Relaxed structures: Fm-3m PaN(110) on Pnma LaLuO3(001)

3 cells of PaN(110) on 1 of LaLuO3(001), with [1-1-2] along [100]; the film is strained by −1.5% and −3.0% in the plane and +3.0% along its normal. The learned potential PET-MAD placed the film on the substrate, for up to three pairs of terminations. DFT then relaxed up to 6 Å on each side of the interface, with the rest of the substrate held and the rest of the film rigid, and the same atoms of each slab alone.

The strained slab of Fm-3m PaN(110) alone (21 N and 21 Pa atoms), relaxed in r2SCAN+rVV10:
42
Lattice="5.9562 0 0 0 8.2952 0 0 0 24" pbc="T T F"
Pa 0.495 1.857 6.685
Pa 2.48 4.623 6.685
Pa 4.465 7.388 6.685
N 2.514 0.453 6.885
N 4.5 3.218 6.885
N 0.529 5.983 6.885
N 5.453 0.48 8.322
N 1.482 3.245 8.322
N 3.468 6.01 8.322
Pa 3.474 1.859 8.45
Pa 5.459 4.624 8.45
Pa 1.488 7.389 8.45
Pa 0.492 1.861 10.205
Pa 2.478 4.627 10.204
Pa 4.463 7.391 10.205
N 2.475 0.48 10.254
N 4.46 3.245 10.254
N 0.49 6.011 10.254
N 5.457 0.478 12.001
Pa 3.471 1.86 12.001
N 1.486 3.243 12.001
Pa 5.457 4.625 12.001
N 3.471 6.008 12.001
Pa 1.486 7.39 12.001
N 2.471 0.486 13.725
N 4.457 3.251 13.725
N 0.486 6.016 13.725
Pa 0.493 1.862 13.812
Pa 2.478 4.627 13.812
Pa 4.463 7.392 13.812
Pa 3.478 1.867 15.632
Pa 5.463 4.632 15.632
Pa 1.492 7.397 15.632
N 5.453 0.485 15.693
N 1.482 3.251 15.693
N 3.467 6.016 15.693
N 2.492 0.474 17.13
N 4.478 3.239 17.13
N 0.507 6.005 17.13
Pa 0.508 1.864 17.295
Pa 2.493 4.629 17.295
Pa 4.479 7.394 17.295
